Relaxed structures from a DFT study of a free-standing 0.58 nm diameter [2-1-10] nanowire of MoP (P-6m2); 6 atoms per repeat

They can include metastable forms, forms that only their symmetry keeps from distorting, and reference structures, such as a clean host or a free molecule. Many lattices were held, and may come from another functional.

A wire (3 Mo and 3 P atoms), relaxed in PBEsol:
6
Lattice="3.2359 0 0 0 16.1 0 0 -8.05 13.943" pbc="T F F"
Mo 1.618 3.173 5.559
P 0 5.07 5.637
P 0 1.526 5.995
Mo 0 3.609 7.586
Mo 0 5.931 7.88
P 1.618 4.84 9.172

A wire (3 Mo and 3 P atoms, net moment 0.4 μB), relaxed in r2SCAN:
6
Lattice="3.2359 0 0 0 16.1 0 0 -8.05 13.943" pbc="T F F"
Mo 1.618 3.158 5.546
P 0 5.068 5.633
P 0 1.505 5.973
Mo 0 3.616 7.585
Mo 0 5.939 7.889
P 1.618 4.864 9.203
